Relaxed structures: amorphous SiO2/HfO2 with an oxide layer of 50% Ag and 50% W

Each slab has the added oxide between SiO2 below and HfO2 above. Learned potentials melted, quenched and relaxed it. DFT then relaxed only its middle, for up to 12 steps.

A slab (Ag4Hf24O110Si24W4), relaxed in r2SCAN:
166
Lattice="10.5 0 0 0 10.5 0 0 0 30" pbc="T T F"
O 3.106 8.949 5.332
O 0.48 10.253 5.361
O 5.95 8.423 5.483
O 4.925 0.256 5.812
O 8.492 9.428 5.92
Si 4.584 9.181 6.01
O 8.967 1.576 6.061
Si 1.683 9.349 6.055
Si 9.61 0.079 6.239
O 7.892 6.78 6.158
Si 7.364 8.308 6.327
O 0.907 7.991 6.448
O 6.48 2.259 6.576
O 8.209 4.13 6.751
O 10.202 5.732 6.871
Si 5.309 1.259 7.016
Si 8.014 2.541 6.983
Si 8.597 5.654 7.102
O 3.987 2.076 7.385
O 2.145 10.183 7.367
Si 0.682 6.831 7.527
O 4.511 8.769 7.604
O 10.131 0.107 7.797
O 2.105 6.207 7.898
O 7.072 8.589 7.91
O 5.833 0.377 8.279
O 1.533 2.036 8.345
Si 1.116 0.447 8.36
Si 5.747 9.278 8.549
O 8.243 2.182 8.555
Si 3.064 2.583 8.583
O 3.358 4.165 8.651
O 8.265 6.064 8.652
O 0.012 7.313 8.931
Si 2.675 5.5 9.218
Si 9.191 6.808 9.776
O 1.352 10.475 9.849
O 3.667 1.934 9.931
Si 8.325 1.87 10.139
O 3.604 6.465 10.113
O 5.533 8.87 10.076
O 1.45 5.001 10.184
O 9.268 0.617 10.6
O 8.753 8.152 10.614
O 6.898 1.553 10.843
O 9.048 3.119 10.886
O 9.209 5.699 10.974
O 2.319 8.538 11.083
Si 1.821 10.047 11.32
Si 3.505 2.084 11.522
Si 3.133 7.227 11.486
Si 1.769 4.672 11.737
Si 5.518 8.817 11.688
O 2.883 3.529 11.863
O 2.748 0.721 11.958
Si 9.69 0.33 12.152
Si 8.395 8.31 12.203
O 5.434 10.308 12.247
Si 6.168 1.255 12.279
O 4.893 2.263 12.306
O 6.752 5.528 12.303
O 4.422 7.779 12.257
O 6.813 8.179 12.335
O 0.533 9.986 12.253
Si 9.655 3.228 12.387
Si 8.354 5.622 12.383
O 2.35 6.078 12.358
O 0.544 4.023 12.487
O 8.652 9.782 12.814
O 9.816 1.728 12.963
O 8.902 7.034 13.075
O 8.747 4.267 13.231
O 7.012 1.597 13.579
Ag 6.218 3.796 13.806
O 2.315 8.828 14.018
Ag 6.34 6.502 14.184
Ag 3.833 5.401 14.347
O 1.723 5.346 15.12
Ag 7.293 0.45 15.334
O 3.916 7.368 15.492
W 2.714 8.919 15.69
O 2.57 0.225 15.937
O 9.43 5.614 15.851
O 0.51 2.99 16.047
W 0.508 4.777 16.21
O 6.668 7.133 16.151
O 1.332 8.271 16.626
O 3.489 2.619 16.952
O 0.15 0.147 17.082
O 7.436 9.87 17.15
Hf 1.501 1.497 17.209
Hf 4.917 7.121 17.22
Hf 8.217 6.495 17.287
O 4.103 9.036 17.29
O 3.875 5.321 17.503
O 6.033 3.717 17.633
O 1.029 5.067 17.892
O 9.379 7.825 17.977
W 4.269 3.685 18.126
Hf 0.293 9.121 18.287
O 8.876 4.926 18.386
O 6.508 6.22 18.564
O 2.385 0.561 18.83
O 0.419 2.34 18.881
W 7.468 10.188 18.869
O 7.519 1.575 18.997
O 5.52 0.126 19.122
O 4.236 7.392 19.104
Hf 3.739 9.563 19.33
O 9.293 10.181 19.344
Hf 7.194 4.368 19.426
O 2.999 3.36 19.463
O 1.833 8.495 19.466
Hf 0.039 4.31 19.674
O 6.929 8.634 19.718
O 5.448 3.312 19.933
O 8.729 3.448 20.375
Hf 5.812 1.507 20.603
Hf 9.428 1.54 20.553
Hf 2.062 1.836 20.561
Hf 5.74 7.117 20.585
O 0.921 5.8 20.724
Hf 2.593 6.993 20.657
O 0.611 0.476 21.048
O 3.937 0.785 20.969
O 7.161 5.641 20.969
O 7.575 0.542 21.118
O 4.146 5.79 21.055
O 4.089 8.553 21.097
O 0.605 3.104 21.171
O 2.324 1.696 22.697
O 5.825 1.696 22.7
O 9.325 1.697 22.7
O 2.326 6.948 22.706
O 5.825 6.943 22.703
O 9.328 6.948 22.703
O 2.328 4.42 22.895
O 5.827 4.417 22.897
O 9.328 4.42 22.9
O 2.328 9.668 22.898
O 5.828 9.667 22.895
O 9.326 9.668 22.897
Hf 0.576 0.283 23.181
Hf 4.079 0.281 23.18
Hf 7.578 0.283 23.183
Hf 0.577 5.535 23.188
Hf 4.078 5.534 23.185
Hf 7.578 5.532 23.185
Hf 2.327 2.945 24.282
Hf 5.826 2.945 24.286
Hf 9.327 2.945 24.286
Hf 2.326 8.197 24.29
Hf 5.827 8.196 24.287
Hf 9.326 8.197 24.287
O 4.077 1.649 24.651
O 7.578 1.649 24.657
O 0.577 1.65 24.653
O 0.58 4.09 24.71
O 4.077 4.091 24.71
O 7.576 4.091 24.712
O 0.576 6.902 24.661
O 4.078 6.9 24.659
O 7.577 6.9 24.656
O 0.576 9.344 24.71
O 4.078 9.342 24.711
O 7.575 9.342 24.711

A slab (Ag4Hf24O110Si24W4), relaxed in r2SCAN:
166
Lattice="10.5 0 0 0 10.5 0 0 0 30" pbc="T T F"
O 5.563 3.87 5.402
O 8.309 4.967 5.416
O 2.836 3.386 5.636
O 0.028 6.51 5.675
O 0.514 9.245 5.791
O 0.252 3.848 5.899
O 1.137 1.319 6.094
Si 7.028 4.199 6.104
Si 9.777 5.136 6.138
O 6.629 0.207 6.296
O 9.182 0.542 6.315
O 7.637 2.713 6.312
Si 4.324 3.213 6.278
O 4.456 1.588 6.407
Si 1.472 2.885 6.372
Si 0.607 7.782 6.506
O 4.326 9.26 6.455
Si 0.201 0.11 6.627
Si 5.103 0.162 6.848
Si 7.81 1.194 6.812
O 2.194 7.564 6.824
O 6.644 5.121 7.399
Si 3.623 8.075 7.394
O 4.559 6.758 7.608
O 4.365 4.037 7.7
O 9.522 5.233 7.725
O 10.154 7.907 7.829
O 1.792 2.909 7.964
Si 5.218 5.362 8.167
O 0.399 10.289 8.248
O 7.838 1.337 8.414
O 5.194 0.178 8.456
O 3.38 8.829 8.82
Si 10.381 8.952 9.061
Si 9.581 4.815 9.287
O 8.28 3.822 9.461
Si 1.534 2.906 9.564
Si 4.364 9.891 9.577
Si 7.559 2.354 9.663
O 0.512 4.155 9.735
O 5.516 5.451 9.751
O 8.966 9.217 9.848
O 5.909 2.44 9.922
O 0.821 8.211 10.144
O 3.056 3.053 10.179
O 0.67 1.733 10.345
O 9.617 6.103 10.265
O 3.75 0.642 10.402
O 5.376 9.109 10.494
Si 4.384 2.136 10.575
O 8.432 1.754 10.893
Si 0.14 7.069 11.148
Si 5.776 5.638 11.328
Si 9.949 1.443 11.409
Si 8.877 9.217 11.501
O 6.098 7.114 11.763
O 9.886 10.42 11.915
O 7.117 4.894 12.011
O 1.352 6.423 11.952
Si 5.897 8.703 11.968
O 4.682 2.362 12.144
O 4.493 4.999 12.102
O 9.551 7.864 12.073
O 7.381 9.378 12.1
Ag 3.016 7.718 12.605
Ag 1.133 4.404 12.687
O 10.251 2.299 12.754
Si 4.524 3.673 13.069
O 4.811 8.964 13.099
O 3.107 3.51 13.853
W 7.39 4.813 13.852
O 8.181 3.149 14.126
O 5.752 3.847 14.088
Si 9.624 2.38 14.285
O 9.145 5.457 14.295
O 6.713 6.169 14.731
O 0.2 3.46 14.899
O 9.219 1.089 15.1
O 1.711 1.164 15.23
Ag 5.47 9.623 15.163
W 2.961 2.326 15.38
O 4.427 1.414 15.462
Si 10.209 4.928 15.474
O 0.993 5.903 15.575
Ag 7.233 7.272 16.504
Hf 8.366 0.459 16.823
O 2.79 3.398 16.813
O 9.472 4.647 16.851
O 6.638 9.852 16.939
O 6.599 3.376 17.021
O 9.624 9.563 17.005
Hf 1.842 6.653 17.197
O 2.609 8.554 17.224
O 8.794 2.015 18.116
O 3.34 5.818 18.195
O 5.739 5.694 18.278
O 0.524 7.487 18.381
O 4.174 0.196 18.547
O 0.982 5.112 18.542
O 8.01 7.748 18.544
O 1.046 2.546 18.581
W 6.269 3.995 18.581
Hf 9.853 3.748 18.678
O 4.6 8.214 18.774
O 1.222 10.109 18.811
O 4.554 3.19 18.883
Hf 2.624 3.849 18.878
Hf 9.803 9.027 18.927
W 2.964 9.294 18.876
O 8.095 10.285 18.919
Hf 6.415 9.1 18.968
O 8.012 4.609 19.063
O 6.53 2.434 19.911
Hf 4.55 6.466 19.98
O 2.597 7.853 20.058
Hf 1.06 1.243 20.158
Hf 4.583 1.442 20.17
Hf 8.223 1.35 20.16
Hf 7.96 6.4 20.169
Hf 0.868 6.455 20.195
O 2.768 2.415 20.404
O 9.835 2.469 20.438
O 6.319 7.623 20.415
O 9.684 7.63 20.492
O 6.128 10.436 20.535
O 6.105 5.116 20.637
O 9.87 5.105 20.555
O 2.784 5.204 20.58
O 2.894 10.408 20.613
O 9.891 10.401 20.584
O 1.024 1.057 22.248
O 4.529 1.054 22.247
O 8.027 1.058 22.248
O 1.033 6.307 22.261
O 4.531 6.306 22.261
O 8.034 6.311 22.267
O 4.531 3.779 22.45
O 1.032 9.027 22.445
O 4.53 9.025 22.446
O 1.028 3.78 22.453
O 8.03 3.784 22.456
O 8.031 9.03 22.453
Hf 2.78 4.895 22.741
Hf 6.28 4.898 22.747
Hf 9.781 4.898 22.749
Hf 2.781 10.144 22.727
Hf 6.279 10.143 22.732
Hf 9.782 10.146 22.73
Hf 1.027 2.305 23.836
Hf 4.528 2.305 23.834
Hf 8.027 2.305 23.837
Hf 1.034 7.561 23.843
Hf 4.531 7.559 23.844
Hf 8.033 7.562 23.85
O 2.779 1.012 24.199
O 6.277 1.011 24.204
O 9.776 1.01 24.205
O 2.784 6.264 24.216
O 6.281 6.264 24.221
O 9.788 6.265 24.224
O 2.778 3.453 24.265
O 6.277 3.453 24.269
O 9.778 3.452 24.27
O 2.782 8.709 24.264
O 6.279 8.707 24.265
O 9.785 8.708 24.263

A slab (Ag4Hf24O110Si24W4), relaxed in r2SCAN:
166
Lattice="10.5 0 0 0 10.5 0 0 0 30" pbc="T T F"
O 8.124 0.929 5.389
O 7.974 6.078 5.533
O 9.106 3.44 5.59
O 7.489 8.835 5.606
O 5.513 0.102 5.702
O 0.269 1.223 5.661
Si 9.298 1.867 6.027
Si 7.098 10.354 6.051
O 2.879 0.58 6.201
O 4.642 2.486 6.294
Si 8.251 4.642 6.312
O 5.643 7.14 6.326
Si 7.268 7.373 6.287
O 6.774 4.021 6.511
O 4.247 4.987 6.548
O 1.047 9.253 6.466
Si 1.318 0.357 6.582
Si 4.408 0.924 6.586
O 2.831 7.26 6.645
Si 5.257 3.793 6.98
Si 4.265 6.544 6.969
Si 1.547 7.996 7.372
O 9.171 1.807 7.647
O 7.22 0.104 7.663
O 9.016 5.047 7.701
O 0.276 7.023 7.655
O 8.074 7.434 7.72
O 1.049 0.831 8.118
O 4.71 0.629 8.176
Si 9.333 6.546 8.275
O 5.75 8.758 8.479
O 5.366 3.629 8.593
O 4.401 6.579 8.591
Si 6.03 10.327 8.716
Si 10.263 1.562 8.8
O 2.059 8.61 8.78
O 2.837 3.448 9.153
O 0.258 2.974 9.386
Si 5.075 7.732 9.516
O 9.582 0.636 9.941
Si 4.418 3.507 9.896
O 9.325 6.329 9.87
Si 1.601 3.299 10.222
O 6.348 10.391 10.305
Si 2.327 8.483 10.356
O 6.379 7.694 10.511
O 3.934 8.296 10.525
O 4.619 2.256 10.813
O 4.96 4.867 10.844
O 1.532 7.266 11.016
O 1.922 9.904 11.017
O 1.443 4.651 11.07
Si 6.793 9.104 11.224
O 1.742 2.057 11.307
O 8.935 3.918 11.345
Si 8.989 5.569 11.262
Si 9.072 0.385 11.449
O 8.357 9.421 11.542
O 7.486 5.923 11.719
Si 1.454 0.619 11.949
O 8.02 1.526 11.952
Si 6.056 5.194 11.998
Si 1.23 5.987 12.003
O 10.11 6.052 12.308
O 10.395 0.454 12.394
Si 8.059 3.071 12.415
O 6.59 3.752 12.635
O 5.981 9.022 12.63
Ag 4.719 1.565 12.768
O 5.393 6.295 13.049
O 2.348 0.471 13.345
O 2.066 6.005 13.325
Si 5.561 7.806 13.617
O 1.42 8.52 13.838
O 8.802 3.049 13.895
Ag 3.327 4.632 14.075
O 4.139 8.323 14.269
W 2.678 9.481 14.435
O 6.727 7.802 14.778
O 4.327 0.574 14.946
O 4.731 3.464 15.047
O 7.374 0.071 15.48
W 9.771 2.903 15.461
O 0.476 4.16 15.489
O 0.095 1.335 15.782
W 4.244 2.055 15.974
W 7.21 8.995 16.136
O 2.098 9.731 16.102
O 2.568 2.197 16.617
Ag 0.452 6.062 16.752
O 8.782 3.225 16.859
O 8.761 8.521 16.908
O 5.731 8.927 17.136
Hf 1.297 0.724 17.432
O 5.263 2.061 17.404
Ag 2.095 4.085 18.213
O 2.936 0.022 18.562
O 0.238 1.938 18.588
O 0.428 7.351 18.643
O 4.16 4.597 18.728
O 0.016 4.674 18.704
O 0.362 9.88 18.709
O 3.846 7.644 18.832
O 7.404 2.071 18.909
O 7.384 4.567 18.86
O 7.385 7.289 18.875
O 7.42 9.794 18.937
Hf 9.083 3.245 19.13
Hf 5.751 3.362 19.091
Hf 9.105 8.453 19.111
Hf 5.727 8.402 19.206
Hf 2.059 8.492 19.182
Hf 7.287 0.673 20.334
O 5.32 1.752 20.269
Hf 0.414 5.786 20.347
Hf 3.8 5.818 20.343
Hf 0.299 0.718 20.434
Hf 3.598 0.703 20.43
Hf 7.407 5.874 20.396
O 9.195 6.995 20.543
O 2.023 1.769 20.626
O 9.125 1.784 20.638
O 5.59 6.92 20.594
O 2.086 7.035 20.556
O 5.481 9.739 20.722
O 5.647 4.421 20.849
O 9.092 4.454 20.835
O 2.111 4.588 20.846
O 2.066 9.663 20.839
O 9.178 9.712 20.779
O 0.333 0.351 22.487
O 3.832 0.358 22.483
O 7.332 0.358 22.485
O 0.336 5.601 22.49
O 3.833 5.609 22.488
O 7.332 5.61 22.491
O 0.335 3.075 22.681
O 3.833 3.083 22.684
O 7.337 3.084 22.678
O 0.333 8.325 22.672
O 3.834 8.331 22.685
O 7.332 8.332 22.684
Hf 2.083 4.196 22.973
Hf 5.585 4.2 22.969
Hf 9.087 4.198 22.972
Hf 2.082 9.445 22.965
Hf 5.583 9.448 22.971
Hf 9.084 9.447 22.966
Hf 0.333 1.607 24.072
Hf 3.832 1.61 24.069
Hf 7.333 1.614 24.068
Hf 0.333 6.862 24.07
Hf 3.833 6.86 24.074
Hf 7.333 6.863 24.075
O 2.082 0.315 24.437
O 5.58 0.32 24.44
O 9.082 0.317 24.439
O 2.086 5.567 24.444
O 5.581 5.569 24.443
O 9.084 5.569 24.443
O 2.081 2.757 24.501
O 5.586 2.76 24.493
O 9.084 2.759 24.498
O 2.078 8.01 24.496
O 5.583 8.011 24.502
O 9.087 8.012 24.494

A slab (Ag4Hf24O110Si24W4), relaxed in r2SCAN:
166
Lattice="10.5 0 0 0 10.5 0 0 0 30" pbc="T T F"
O 7.371 4.934 5.512
O 4.651 5.591 5.484
O 2.756 3.813 5.72
O 6.246 7.569 5.699
O 1.428 1.684 5.759
O 9.384 2.866 5.754
O 9.777 0.232 6.024
Si 6.162 5.963 6.001
O 4.251 1.66 6.186
Si 10.389 1.69 6.327
Si 8.045 3.649 6.34
Si 3.29 5.213 6.303
O 2.093 6.323 6.315
O 6.211 10.37 6.325
Si 2.782 2.344 6.408
O 6.855 2.518 6.364
O 8.3 8.687 6.472
Si 6.706 8.83 6.645
O 0.492 8.458 6.662
Si 5.757 1.38 6.799
Si 9.676 9.382 6.907
Si 1.117 7.121 7.354
O 6.214 5.723 7.606
O 8.59 4.231 7.78
O 3.717 4.89 7.833
O 10.267 6.33 7.839
O 10.495 1.789 7.959
O 2.528 2.356 8.027
O 6.161 8.542 8.142
O 5.701 1.542 8.412
O 9.468 9.701 8.478
O 0.676 4.146 8.644
Si 9.78 4.975 8.606
Si 5.046 5.304 8.638
O 2.06 7.514 8.625
Si 1.121 2.605 8.801
O 3.889 9.164 8.889
Si 5.15 8.237 9.317
O 5.443 3.973 9.515
O 4.82 6.65 9.502
O 1.502 10.029 9.531
Si 2.491 8.736 9.589
Si 5.426 2.355 9.826
Si 9.597 9.111 9.951
O 9.232 5.489 10.052
O 0.946 2.062 10.285
O 8.281 8.141 10.267
O 3.976 1.875 10.416
O 0.091 7.852 10.369
Si 0.906 0.501 10.712
Si 9.304 6.903 10.842
O 5.502 8.702 10.837
O 9.914 10.377 10.95
O 6.514 2.009 11.034
O 2.922 8.431 11.139
Si 3.403 1.278 11.821
O 1.943 0.513 11.919
Si 4.276 8.923 11.948
Ag 7.334 9.15 12.117
O 4.356 0.038 12.208
O 9.097 6.784 12.393
O 8.525 2.895 12.51
Si 7.055 2.189 12.587
O 3.215 2.552 12.786
O 0.585 3.034 13.305
O 4.578 8.163 13.299
O 6 3.151 13.366
O 7.266 0.816 13.48
Si 9.543 3.298 13.723
O 9.284 4.844 14.274
O 7.72 8.848 14.298
W 2.146 2.698 14.38
Hf 8.772 7.061 14.375
O 5.342 10.166 14.694
Si 6.969 10.242 14.736
Si 5.319 3.495 14.803
O 2.546 8.299 14.903
O 4.742 5.001 15.032
O 4.097 2.483 15.134
O 9.118 2.553 15.104
O 1.663 1.26 15.164
Ag 1.764 6.221 15.187
O 10.281 7.52 15.324
W 4.208 8.746 15.25
O 1.921 4.088 15.438
O 7.626 6.076 15.729
O 6.499 3.57 15.948
O 5.22 7.46 15.961
Hf 8.537 4.163 16.117
O 7.337 10.489 16.29
Hf 5.832 5.652 16.578
O 3.868 9.63 16.79
Ag 0.833 8.285 17
Ag 3.486 1.811 17.072
O 10.128 4.497 17.332
O 7.471 4.803 17.871
Hf 6.992 10.341 18.238
O 4.866 5.879 18.381
O 2.41 0.786 18.593
O 5.232 0.754 18.634
O 7.797 1.782 18.577
O 1.853 5.827 18.674
O 2.073 8.521 18.69
O 5.674 8.71 18.71
Hf 3.715 9.679 18.908
W 0.18 4.984 19.024
O 9.596 6.544 18.972
O 5.562 3.473 19.097
Hf 3.509 4.489 19.249
O 8.734 9.763 19.231
O 1.473 3.474 19.29
W 7.328 4.003 19.535
O 9.233 3.702 19.688
Hf 5.461 7.214 20.176
Hf 8.755 1.295 20.273
Hf 1.979 1.693 20.259
Hf 1.934 7.319 20.318
Hf 9.053 8.031 20.299
Hf 5.357 1.763 20.376
O 3.645 2.952 20.523
O 6.934 5.426 20.547
O 3.774 8.265 20.499
O 0.181 0.847 20.685
O 3.655 5.707 20.732
O 7.149 7.955 20.749
O 7.009 0.34 20.759
O 3.703 0.411 20.761
O 0.428 5.507 20.81
O 7.195 2.789 20.922
O 0.373 8.363 20.884
O 1.934 1.569 22.432
O 5.428 1.567 22.426
O 8.937 1.57 22.424
O 1.934 6.817 22.428
O 5.431 6.818 22.428
O 8.935 6.821 22.426
O 1.932 4.295 22.622
O 5.429 4.297 22.617
O 8.931 4.299 22.619
O 1.934 9.544 22.62
O 5.43 9.546 22.624
O 8.934 9.55 22.62
Hf 0.185 0.166 22.913
Hf 3.681 0.165 22.917
Hf 7.182 0.164 22.911
Hf 0.181 5.415 22.912
Hf 3.68 5.416 22.913
Hf 7.18 5.415 22.911
Hf 1.931 2.831 24.014
Hf 5.43 2.83 24.007
Hf 8.931 2.829 24.006
Hf 1.932 8.08 24.011
Hf 5.431 8.079 24.012
Hf 8.933 8.082 24.008
O 0.182 1.541 24.383
O 3.683 1.542 24.386
O 7.183 1.54 24.377
O 0.179 3.982 24.437
O 3.681 3.983 24.439
O 7.179 3.98 24.433
O 0.182 6.792 24.38
O 3.681 6.79 24.383
O 7.183 6.791 24.38
O 0.182 9.233 24.438
O 3.68 9.232 24.444
O 7.182 9.232 24.437

A slab (Ag4Hf24O110Si24W4), relaxed in r2SCAN:
166
Lattice="10.5 0 0 0 10.5 0 0 0 30" pbc="T T F"
O 0.847 8.879 5.384
O 0.932 1.259 5.6
O 0.265 6.257 5.711
O 2.784 7.264 5.726
Si 1.23 7.497 6.154
Si 0.783 10.255 6.235
O 1.045 3.868 6.305
O 5.348 8.243 6.336
O 8.918 4.305 6.373
O 4.71 5.647 6.464
Si 10.377 4.962 6.618
Si 4.135 7.156 6.583
Si 1.398 2.364 6.729
O 9.794 10.191 6.832
O 8.168 1.87 6.955
O 2.973 2.084 7.03
O 4.761 0.127 7.121
O 6.418 3.913 7.151
Si 7.937 3.423 7.328
O 7.31 9.97 7.336
O 2.071 10.156 7.253
Si 5.804 9.42 7.405
Si 8.584 0.428 7.579
Si 3.33 0.616 7.66
Si 5.347 4.935 7.78
O 1.03 7.616 7.784
O 0.608 2.029 8.11
O 3.703 7.353 8.142
O 10.328 5.417 8.18
O 4.253 4.157 8.689
O 5.888 6.121 8.802
O 8.192 3.64 8.902
Si 0.256 6.779 8.949
O 5.713 8.797 8.908
O 9.165 0.664 9.1
Si 4.938 7.411 9.199
O 3.46 0.611 9.267
Si 10.489 1.554 9.53
O 9.367 7.263 9.722
Si 4.338 3.424 10.081
O 1.351 6.535 10.147
O 5.457 2.206 10.182
Si 8.675 3.658 10.441
O 1.178 0.96 10.452
O 9.991 2.748 10.49
Si 2.769 1.157 10.611
O 2.931 2.812 10.605
O 4.357 7.158 10.654
O 0.739 9.02 10.668
O 9.063 5.08 11.047
Si 9.061 6.668 11.218
O 5.106 4.293 11.252
Si 1.202 7.688 11.327
O 7.574 3.092 11.493
Si 6.002 2.925 11.567
Ag 9.82 10.036 11.772
O 3.553 0.537 11.9
O 7.685 7.121 11.939
O 10.379 7.035 12.186
Si 4.015 7.282 12.214
O 2.501 7.854 12.289
O 8.588 0.832 12.802
O 5.347 8.034 12.809
O 5.341 2.273 12.88
O 3.846 5.905 13.099
Ag 2.747 3.93 13.19
Si 4.126 1.213 13.299
Si 6.74 7.295 13.27
O 2.781 1.846 13.952
O 6.233 5.906 13.997
O 8.814 3.284 14.222
Ag 10.379 6.216 14.241
O 5.025 0.403 14.418
W 8.919 1.557 14.364
O 7.644 8.033 14.381
Si 4.669 5.912 14.567
O 0.082 1.167 14.932
O 4.263 7.26 15.301
O 7.525 1.041 15.437
O 4.247 4.594 15.354
O 2.732 9.906 15.795
Hf 1.929 1.174 15.893
O 9.004 6.084 15.927
Si 8.086 7.5 15.881
W 5.663 1.217 16.056
Ag 7.603 4.392 16.076
O 3.938 1.86 16.21
O 9.226 8.458 16.465
O 1.508 7.171 16.593
O 6.167 2.879 16.75
Hf 3.186 8.178 16.709
O 6.811 7.157 16.79
O 1.833 2.99 17.026
Hf 3.751 3.806 17.174
O 5.73 0.044 17.312
O 0.87 0.406 17.509
Hf 10.317 7.145 17.553
O 4.37 7.498 18.231
O 5.158 5.016 18.334
O 2.653 4.982 18.428
O 2.804 9.369 18.445
O 10.365 5.28 18.481
O 4.327 2.486 18.645
O 8.318 9.783 18.626
Hf 6.343 6.815 18.725
O 0.335 8.649 18.834
Hf 1.202 3.702 19.029
O 7.26 1.74 19.058
Hf 6.215 3.41 19.099
O 8.443 7.199 19.135
W 1.338 10.33 19.164
O 1.677 1.708 19.424
O 6.07 8.795 19.405
O 7.446 4.923 19.498
W 6.956 10.49 19.539
Hf 4.005 8.633 20.087
Hf 9.267 5.405 20.249
Hf 3.722 5.454 20.231
Hf 9.29 8.768 20.271
Hf 3.55 1.839 20.414
O 2.757 7.125 20.431
O 5.202 0.33 20.518
O 2.603 3.712 20.567
O 10.384 3.763 20.578
O 5.331 6.786 20.64
O 0.084 10.36 20.585
O 2.713 10.361 20.556
O 5.224 3.488 20.775
O 10.278 7.045 20.829
O 7.84 10.279 21.031
O 4.044 1.781 22.386
O 9.291 1.779 22.383
O 4.039 5.272 22.389
O 9.288 5.272 22.39
O 4.042 8.771 22.39
O 9.29 8.769 22.388
O 1.317 1.775 22.583
O 6.568 1.774 22.578
O 1.314 5.274 22.592
O 6.565 5.273 22.586
O 1.316 8.772 22.586
O 6.566 8.773 22.583
Hf 0.204 0.024 22.87
Hf 5.454 0.024 22.872
Hf 0.201 3.523 22.875
Hf 5.451 3.523 22.871
Hf 0.201 7.023 22.878
Hf 5.451 7.021 22.872
Hf 2.789 1.774 23.97
Hf 8.038 1.774 23.967
Hf 2.788 5.272 23.975
Hf 8.036 5.272 23.973
Hf 2.787 8.772 23.974
Hf 8.037 8.772 23.971
O 4.082 0.025 24.342
O 9.33 0.026 24.337
O 4.08 3.523 24.345
O 9.33 3.522 24.347
O 4.079 7.022 24.343
O 9.329 7.023 24.349
O 1.641 0.024 24.396
O 6.891 0.025 24.396
O 1.639 3.522 24.402
O 6.889 3.522 24.396
O 1.639 7.025 24.406
O 6.888 7.024 24.399
